Relaxed structures from a DFT study of pyrrole adsorbed on hydroxylated α-Al2O3(0001), with 15.3 bridging OH per nm²

They can include metastable forms and reference structures, such as a clean host or a free molecule. Learned potentials proposed many of the starting structures, and made any amorphous part.

The free adsorbate (C4H5N), relaxed in r2SCAN+rVV10:
10
C4H5N
C 0.438 -1.109 -0.039
C 1.178 0.096 -0.158
C 0.288 1.138 -0.058
N -0.959 0.601 0.117
C -0.882 -0.766 0.13
H 0.827 -2.113 -0.074
H 2.242 0.19 -0.301
H 0.434 2.204 -0.096
H -1.804 1.131 0.222
H -1.763 -1.371 0.258

A slab (Al49C4H26NO84), relaxed in r2SCAN+rVV10 with the first 35 atoms held:
164
Lattice="12.5758 0 0 -6.2879 10.891 0 0 0 28" pbc="T T F"
Al 0.001 0 5
Al 8.085 1.556 5
Al 3.594 3.112 5
Al -0.897 4.668 5
Al 7.187 6.224 5
Al 2.696 7.78 5
Al -1.796 9.335 5
O 11.002 0.59 5.137
O 1.299 1.069 5.137
O 3.871 1.453 5.137
O 6.511 2.146 5.137
O 9.383 2.625 5.137
O -0.621 3.009 5.137
O 2.019 3.702 5.137
O 4.892 4.181 5.137
O 7.464 4.565 5.137
O -2.472 5.258 5.137
O 0.401 5.737 5.137
O 2.972 6.121 5.137
O 5.612 6.814 5.137
O -4.091 7.293 5.137
O -1.519 7.677 5.137
O 1.121 8.369 5.137
O 3.994 8.848 5.137
O 6.565 9.233 5.137
O -3.37 9.925 5.137
O -0.498 10.404 5.137
O 2.074 10.789 5.137
Al 5.391 1.038 6.002
Al 0.899 2.594 6.002
Al 8.984 4.149 6.002
Al 4.492 5.705 6.002
Al 0.001 7.261 6.002
Al -4.49 8.817 6.002
Al 3.594 10.373 6.002
Al 2.695 0.52 6.281
Al 10.78 2.075 6.281
Al 6.289 3.631 6.282
Al 1.798 5.187 6.281
Al -2.694 6.742 6.281
Al 5.39 8.298 6.281
Al 0.9 9.854 6.28
O 4.274 0.066 7.282
O 6.788 0.559 7.278
O 9.597 0.933 7.278
O -0.216 1.622 7.279
O 2.298 2.115 7.278
O 5.106 2.488 7.28
O 7.868 3.177 7.281
O 10.382 3.671 7.278
O 0.615 4.045 7.279
O 3.377 4.733 7.281
O 5.891 5.227 7.279
O 8.699 5.601 7.279
O -1.114 6.289 7.28
O 1.4 6.782 7.278
O 4.209 7.156 7.279
O 6.971 7.845 7.281
O -3.092 8.339 7.279
O -0.283 8.712 7.277
O 2.479 9.4 7.28
O 4.993 9.894 7.277
O -4.774 10.268 7.279
Al 0.001 -0.001 8.148
Al -1.794 9.334 8.145
Al 8.086 1.555 8.152
Al 3.594 3.111 8.152
Al -0.897 4.666 8.151
Al 7.187 6.222 8.152
Al 2.697 7.778 8.152
Al 5.387 1.039 8.612
Al 0.896 2.595 8.611
Al 8.98 4.15 8.612
Al 4.49 5.706 8.613
Al 0.001 7.26 8.61
Al -4.494 8.818 8.612
Al 3.591 10.373 8.611
O 8.36 0.121 9.463
O 11.185 0.479 9.463
O 1.112 0.964 9.463
O 3.868 1.673 9.47
O 6.693 2.033 9.47
O 9.196 2.52 9.466
O -0.624 3.233 9.462
O 2.204 3.59 9.467
O 4.707 4.075 9.468
O 7.462 4.79 9.465
O -2.289 5.146 9.466
O 0.215 5.631 9.466
O 2.971 6.343 9.465
O 5.797 6.702 9.469
O 8.3 7.189 9.468
O -1.522 7.899 9.459
O 1.306 8.257 9.466
O 3.808 8.743 9.466
O 6.563 9.456 9.464
O -3.189 9.814 9.476
O -0.683 10.297 9.464
Al 2.688 0.521 10.39
Al 10.779 2.074 10.388
Al 6.291 3.63 10.39
Al 1.798 5.184 10.39
Al -2.693 6.739 10.388
Al 5.39 8.297 10.391
Al 0.906 9.852 10.387
Al 12.549 0.02 10.715
Al 8.063 1.576 10.725
Al 3.574 3.133 10.724
Al -0.921 4.687 10.723
Al 7.166 6.245 10.725
Al 2.674 7.798 10.723
Al -1.805 9.343 10.705
O 6.935 0.443 11.609
H 4.84 0.604 11.642
O 9.604 1.098 11.565
O -0.425 1.542 11.622
O 2.442 2.002 11.602
H 0.324 2.161 11.644
O 5.113 2.653 11.573
O 7.662 3.098 11.628
O -2.049 3.557 11.606
O 0.62 4.211 11.568
O 3.17 4.652 11.629
O 6.041 5.112 11.611
O 8.708 5.775 11.57
O -1.321 6.21 11.623
O 1.547 6.667 11.608
H -0.565 6.821 11.647
O 4.215 7.323 11.57
O 6.767 7.77 11.627
O -2.931 8.231 11.616
H 7.514 8.392 11.631
O -0.27 8.876 11.56
O 2.274 9.321 11.626
O 5.139 9.78 11.607
O -4.776 10.45 11.581
O -2.199 10.874 11.622
H 8.417 3.709 11.652
H 3.92 5.269 11.655
H 3.028 9.934 11.65
H 7.32 0.158 12.441
H -1.672 3.28 12.444
H 6.431 4.833 12.443
H 1.927 6.389 12.444
H -2.539 7.927 12.44
H 5.518 9.517 12.449
H 9.78 1.336 12.475
H 2.759 1.766 12.477
H 5.275 2.922 12.477
H 0.785 4.458 12.477
H 8.88 6.016 12.48
H 4.38 7.579 12.477
H -0.09 9.086 12.476
H -4.711 10.748 12.491
H -2.753 10.307 13.233
H -4.544 8.62 13.846
N -3.096 10.152 14.187
C -4.063 9.259 14.57
H 4.404 0.699 15.191
C -2.655 10.841 15.283
C -4.238 9.383 15.931
C -3.345 10.386 16.384
H -4.93 8.815 16.532
H -3.221 10.734 17.397

A slab (Al49C4H26NO84), relaxed in r2SCAN+rVV10 with the first 35 atoms held:
164
Lattice="12.5758 0 0 -6.2879 10.891 0 0 0 28" pbc="T T F"
Al 0.001 0 5
Al 8.085 1.556 5
Al 3.594 3.112 5
Al -0.897 4.668 5
Al 7.187 6.224 5
Al 2.696 7.78 5
Al -1.796 9.335 5
O 11.002 0.59 5.137
O 1.299 1.069 5.137
O 3.871 1.453 5.137
O 6.511 2.146 5.137
O 9.383 2.625 5.137
O -0.621 3.009 5.137
O 2.019 3.702 5.137
O 4.892 4.181 5.137
O 7.464 4.565 5.137
O -2.472 5.258 5.137
O 0.401 5.737 5.137
O 2.972 6.121 5.137
O 5.612 6.814 5.137
O -4.091 7.293 5.137
O -1.519 7.677 5.137
O 1.121 8.369 5.137
O 3.994 8.848 5.137
O 6.565 9.233 5.137
O -3.37 9.925 5.137
O -0.498 10.404 5.137
O 2.074 10.789 5.137
Al 5.391 1.038 6.002
Al 0.899 2.594 6.002
Al 8.984 4.149 6.002
Al 4.492 5.705 6.002
Al 0.001 7.261 6.002
Al -4.49 8.817 6.002
Al 3.594 10.373 6.002
Al 2.695 0.52 6.281
Al 10.78 2.075 6.281
Al 6.289 3.631 6.282
Al 1.798 5.187 6.281
Al -2.694 6.742 6.281
Al 5.39 8.298 6.281
Al 0.9 9.854 6.28
O 4.274 0.066 7.282
O 6.788 0.559 7.278
O 9.597 0.933 7.278
O -0.216 1.622 7.279
O 2.298 2.115 7.278
O 5.105 2.488 7.281
O 7.868 3.177 7.281
O 10.381 3.671 7.278
O 0.615 4.045 7.279
O 3.378 4.733 7.281
O 5.891 5.227 7.279
O 8.699 5.601 7.279
O -1.114 6.289 7.28
O 1.4 6.782 7.278
O 4.209 7.156 7.279
O 6.971 7.845 7.281
O -3.092 8.339 7.279
O -0.283 8.712 7.278
O 2.479 9.4 7.28
O 4.992 9.894 7.277
O -4.774 10.268 7.279
Al 0.001 0 8.148
Al -1.794 9.334 8.145
Al 8.086 1.555 8.152
Al 3.593 3.111 8.153
Al -0.897 4.666 8.152
Al 7.187 6.222 8.152
Al 2.697 7.778 8.152
Al 5.387 1.039 8.612
Al 0.896 2.596 8.611
Al 8.98 4.15 8.612
Al 4.49 5.706 8.613
Al 0.001 7.26 8.611
Al -4.495 8.819 8.613
Al 3.591 10.373 8.611
O 8.36 0.121 9.462
O 11.185 0.479 9.462
O 1.111 0.965 9.461
O 3.868 1.674 9.47
O 6.693 2.034 9.47
O 9.195 2.52 9.465
O -0.624 3.233 9.462
O 2.204 3.59 9.466
O 4.707 4.075 9.468
O 7.463 4.79 9.465
O -2.289 5.146 9.467
O 0.214 5.631 9.466
O 2.971 6.343 9.465
O 5.797 6.702 9.47
O 8.3 7.19 9.469
O -1.522 7.899 9.46
O 1.307 8.257 9.466
O 3.808 8.743 9.466
O 6.562 9.456 9.462
O -3.188 9.814 9.477
O -0.682 10.297 9.464
Al 2.687 0.521 10.39
Al 10.779 2.074 10.387
Al 6.291 3.63 10.39
Al 1.798 5.184 10.39
Al -2.694 6.74 10.388
Al 5.39 8.297 10.391
Al 0.906 9.853 10.386
Al 12.549 0.02 10.714
Al 8.063 1.577 10.724
Al 3.574 3.132 10.725
Al -0.921 4.687 10.723
Al 7.165 6.245 10.725
Al 2.675 7.798 10.723
Al -1.805 9.344 10.706
O 6.935 0.443 11.608
H 4.842 0.607 11.639
O 9.604 1.098 11.565
O -0.426 1.542 11.62
O 2.44 2.002 11.6
H 0.324 2.161 11.642
O 5.113 2.654 11.573
O 7.662 3.098 11.628
O -2.049 3.557 11.606
O 0.62 4.212 11.567
O 3.17 4.652 11.63
O 6.041 5.112 11.612
O 8.708 5.775 11.57
O -1.32 6.211 11.624
O 1.547 6.668 11.608
H -0.562 6.82 11.645
O 4.215 7.323 11.57
O 6.767 7.77 11.628
O -2.928 8.232 11.623
H 7.512 8.393 11.636
O -0.269 8.876 11.561
O 2.274 9.321 11.626
O 5.139 9.781 11.607
O -4.776 10.45 11.575
O -2.196 10.875 11.621
H 8.418 3.709 11.652
H 3.92 5.269 11.656
H 3.028 9.934 11.65
H 7.321 0.159 12.441
H -1.67 3.278 12.443
H 6.431 4.833 12.443
H 1.928 6.388 12.444
H -2.521 7.92 12.436
H 9.781 1.335 12.475
H 2.738 1.771 12.482
H 5.275 2.923 12.477
H 0.786 4.456 12.477
H 8.879 6.017 12.48
H 4.381 7.58 12.477
H -0.086 9.09 12.475
H 5.518 9.521 12.45
H -4.711 10.737 12.489
H -2.763 10.38 13.241
H -4.532 8.688 13.896
N -3.165 10.303 14.182
C -4.135 9.42 14.582
H 4.199 0.999 15.114
C 3.444 0.236 15.225
C -4.431 9.686 15.902
C -3.612 10.768 16.31
H -5.154 9.159 16.504
H 2.706 0.335 17.285

A slab (Al49C4H26NO84), relaxed in r2SCAN+rVV10 with the first 35 atoms held:
164
Lattice="12.5758 0 0 -6.2879 10.891 0 0 0 28" pbc="T T F"
Al 0.001 0 5
Al 8.085 1.556 5
Al 3.594 3.112 5
Al -0.897 4.668 5
Al 7.187 6.224 5
Al 2.696 7.78 5
Al -1.796 9.335 5
O 11.002 0.59 5.137
O 1.299 1.069 5.137
O 3.871 1.453 5.137
O 6.511 2.146 5.137
O 9.383 2.625 5.137
O -0.621 3.009 5.137
O 2.019 3.702 5.137
O 4.892 4.181 5.137
O 7.464 4.565 5.137
O -2.472 5.258 5.137
O 0.401 5.737 5.137
O 2.972 6.121 5.137
O 5.612 6.814 5.137
O -4.091 7.293 5.137
O -1.519 7.677 5.137
O 1.121 8.369 5.137
O 3.994 8.848 5.137
O 6.565 9.233 5.137
O -3.37 9.925 5.137
O -0.498 10.404 5.137
O 2.074 10.789 5.137
Al 5.391 1.038 6.002
Al 0.899 2.594 6.002
Al 8.984 4.149 6.002
Al 4.492 5.705 6.002
Al 0.001 7.261 6.002
Al -4.49 8.817 6.002
Al 3.594 10.373 6.002
Al 2.695 0.52 6.281
Al 10.78 2.075 6.28
Al 6.289 3.631 6.282
Al 1.798 5.187 6.281
Al -2.694 6.742 6.281
Al 5.39 8.298 6.281
Al 0.899 9.854 6.28
O 4.274 0.066 7.282
O 6.788 0.559 7.278
O 9.597 0.933 7.278
O -0.216 1.622 7.278
O 2.298 2.115 7.278
O 5.105 2.488 7.281
O 7.868 3.178 7.281
O 10.381 3.671 7.278
O 0.615 4.045 7.279
O 3.378 4.733 7.281
O 5.891 5.227 7.279
O 8.699 5.601 7.28
O -1.114 6.289 7.281
O 1.4 6.782 7.278
O 4.209 7.156 7.28
O 6.971 7.845 7.281
O -3.092 8.339 7.279
O -0.283 8.712 7.279
O 2.479 9.4 7.28
O 4.992 9.894 7.276
O -4.774 10.268 7.279
Al 0.001 0 8.148
Al -1.795 9.334 8.146
Al 8.086 1.555 8.152
Al 3.593 3.112 8.153
Al -0.897 4.666 8.151
Al 7.187 6.222 8.153
Al 2.698 7.778 8.152
Al 5.386 1.039 8.612
Al 0.896 2.595 8.611
Al 8.98 4.15 8.612
Al 4.49 5.706 8.614
Al 0.001 7.26 8.611
Al -4.495 8.819 8.613
Al 3.591 10.373 8.611
O 8.36 0.121 9.462
O 11.184 0.479 9.462
O 1.11 0.964 9.459
O 3.867 1.673 9.472
O 6.693 2.033 9.47
O 9.195 2.52 9.466
O -0.624 3.234 9.462
O 2.205 3.591 9.466
O 4.706 4.075 9.469
O 7.463 4.79 9.465
O -2.289 5.146 9.468
O 0.214 5.632 9.466
O 2.971 6.343 9.465
O 5.797 6.702 9.47
O 8.3 7.191 9.47
O -1.521 7.899 9.462
O 1.307 8.257 9.466
O 3.808 8.743 9.466
O 6.561 9.455 9.461
O -3.187 9.813 9.478
O -0.683 10.297 9.465
Al 2.686 0.52 10.393
Al 10.779 2.074 10.387
Al 6.291 3.63 10.39
Al 1.798 5.184 10.39
Al -2.694 6.74 10.386
Al 5.39 8.298 10.393
Al 0.906 9.853 10.385
Al 12.548 0.02 10.713
Al 8.063 1.577 10.724
Al 3.573 3.131 10.727
Al -0.921 4.686 10.723
Al 7.165 6.246 10.726
Al 2.675 7.798 10.723
Al -1.806 9.345 10.709
O 6.937 0.443 11.609
H 4.842 0.611 11.634
O 9.604 1.099 11.565
O -0.426 1.542 11.618
O 2.434 2.004 11.594
H 0.325 2.159 11.639
O 5.113 2.653 11.574
O 7.662 3.098 11.628
O -2.049 3.557 11.607
O 0.62 4.212 11.568
O 3.169 4.651 11.631
O 6.042 5.112 11.613
O 8.709 5.775 11.57
O -1.319 6.211 11.626
O 1.547 6.667 11.609
H -0.558 6.817 11.643
O 4.215 7.323 11.571
O 6.765 7.768 11.631
O -2.924 8.231 11.633
H 7.51 8.393 11.648
O -0.268 8.875 11.561
O 2.274 9.321 11.626
O 5.139 9.781 11.607
H 3.029 9.933 11.65
O -4.777 10.448 11.569
O -2.193 10.876 11.623
H 8.418 3.709 11.652
H 3.921 5.268 11.657
H 7.325 0.159 12.44
H -1.666 3.274 12.441
H 6.434 4.83 12.442
H 1.931 6.386 12.442
H -2.492 7.903 12.426
H 9.783 1.334 12.474
H 2.689 1.787 12.494
H 5.277 2.921 12.477
H 0.786 4.455 12.478
H 8.878 6.021 12.479
H 4.381 7.582 12.477
H -0.081 9.096 12.473
H 5.519 9.525 12.451
H -4.708 10.723 12.486
H -2.757 10.497 13.27
H -4.457 8.788 14.041
N -3.237 10.532 14.179
C -4.197 9.66 14.621
H 3.892 1.46 14.909
C 3.174 0.672 15.071
C -4.686 10.138 15.818
C 2.289 0.453 16.104
H -5.447 9.67 16.422
H 2.157 1.082 16.97

A slab (Al49C4H26NO84), relaxed in r2SCAN+rVV10 with the first 35 atoms held:
164
Lattice="12.5758 0 0 -6.2879 10.891 0 0 0 28" pbc="T T F"
Al 0.001 0 5
Al 8.085 1.556 5
Al 3.594 3.112 5
Al -0.897 4.668 5
Al 7.187 6.224 5
Al 2.696 7.78 5
Al -1.796 9.335 5
O 11.002 0.59 5.137
O 1.299 1.069 5.137
O 3.871 1.453 5.137
O 6.511 2.146 5.137
O 9.383 2.625 5.137
O -0.621 3.009 5.137
O 2.019 3.702 5.137
O 4.892 4.181 5.137
O 7.464 4.565 5.137
O -2.472 5.258 5.137
O 0.401 5.737 5.137
O 2.972 6.121 5.137
O 5.612 6.814 5.137
O -4.091 7.293 5.137
O -1.519 7.677 5.137
O 1.121 8.369 5.137
O 3.994 8.848 5.137
O 6.565 9.233 5.137
O -3.37 9.925 5.137
O -0.498 10.404 5.137
O 2.074 10.789 5.137
Al 5.391 1.038 6.002
Al 0.899 2.594 6.002
Al 8.984 4.149 6.002
Al 4.492 5.705 6.002
Al 0.001 7.261 6.002
Al -4.49 8.817 6.002
Al 3.594 10.373 6.002
Al 2.695 0.52 6.281
Al 10.78 2.075 6.281
Al 6.289 3.631 6.282
Al 1.797 5.187 6.281
Al -2.694 6.742 6.281
Al 5.39 8.298 6.281
Al 0.899 9.854 6.28
O 4.274 0.065 7.282
O 6.788 0.559 7.279
O 9.597 0.933 7.278
O -0.216 1.621 7.279
O 2.298 2.115 7.278
O 5.105 2.488 7.281
O 7.868 3.177 7.281
O 10.381 3.67 7.278
O 0.615 4.044 7.279
O 3.377 4.733 7.281
O 5.891 5.226 7.279
O 8.699 5.601 7.279
O -1.114 6.289 7.28
O 1.399 6.782 7.278
O 4.208 7.156 7.279
O 6.97 7.845 7.281
O -3.093 8.339 7.279
O -0.283 8.712 7.277
O 2.479 9.4 7.28
O 4.992 9.894 7.277
O -4.774 10.268 7.279
Al 0.001 -0.001 8.149
Al -1.794 9.333 8.145
Al 8.086 1.554 8.152
Al 3.593 3.111 8.152
Al -0.898 4.666 8.151
Al 7.187 6.222 8.152
Al 2.697 7.777 8.152
Al 5.387 1.038 8.612
Al 0.895 2.595 8.612
Al 8.98 4.149 8.612
Al 4.489 5.705 8.613
Al 0 7.259 8.611
Al -4.494 8.818 8.612
Al 3.59 10.373 8.611
O 8.359 0.12 9.463
O 11.184 0.478 9.464
O 1.111 0.964 9.464
O 3.868 1.673 9.47
O 6.693 2.033 9.47
O 9.195 2.519 9.466
O -0.624 3.232 9.463
O 2.204 3.589 9.467
O 4.706 4.074 9.468
O 7.462 4.789 9.465
O -2.289 5.145 9.466
O 0.214 5.631 9.465
O 2.971 6.343 9.465
O 5.796 6.701 9.469
O 8.299 7.188 9.467
O -1.522 7.899 9.457
O 1.306 8.257 9.466
O 3.807 8.743 9.466
O 6.564 9.456 9.465
O -3.19 9.814 9.476
O -0.684 10.297 9.466
Al 2.688 0.52 10.391
Al 10.778 2.074 10.388
Al 6.291 3.629 10.39
Al 1.798 5.184 10.39
Al -2.694 6.739 10.388
Al 5.389 8.296 10.39
Al 0.905 9.852 10.388
Al 12.548 0.02 10.715
Al 8.062 1.576 10.725
Al 3.574 3.133 10.724
Al -0.921 4.686 10.723
Al 7.165 6.244 10.724
Al 2.674 7.797 10.723
Al -1.806 9.343 10.706
O 6.935 0.442 11.61
O 9.603 1.098 11.566
O -0.426 1.541 11.623
O 2.443 2.001 11.605
H 0.322 2.162 11.644
O 5.112 2.653 11.573
O 7.661 3.097 11.628
O -2.05 3.556 11.605
O 0.62 4.21 11.568
O 3.17 4.652 11.629
O 6.041 5.112 11.612
O 8.707 5.774 11.571
O -1.322 6.209 11.623
O 1.546 6.667 11.608
H -0.567 6.821 11.648
O 4.215 7.323 11.57
O 6.767 7.77 11.625
O -2.934 8.229 11.609
H 7.515 8.391 11.624
O -0.271 8.875 11.56
O 2.273 9.32 11.626
O 5.138 9.78 11.607
O -4.778 10.451 11.586
O -2.204 10.87 11.628
H 4.837 0.599 11.651
H 8.416 3.709 11.652
H 3.92 5.269 11.655
H 3.028 9.933 11.651
H 7.321 0.156 12.441
H -1.673 3.281 12.444
H 6.431 4.833 12.443
H 1.927 6.389 12.445
H -2.559 7.933 12.443
H 5.517 9.515 12.448
H 9.778 1.337 12.475
H 2.775 1.761 12.473
H 5.275 2.923 12.477
H 0.784 4.46 12.477
H 8.88 6.015 12.48
H 4.379 7.579 12.477
H -0.093 9.081 12.477
H -4.718 10.764 12.491
H -2.767 10.236 13.238
H -4.592 8.562 13.79
N -3.07 10.009 14.19
C -4.046 9.111 14.541
H 4.538 0.408 15.254
C -2.539 10.568 15.319
C -4.135 9.102 15.916
C -3.18 10.024 16.41
H -4.812 8.498 16.499
H -2.984 10.265 17.443
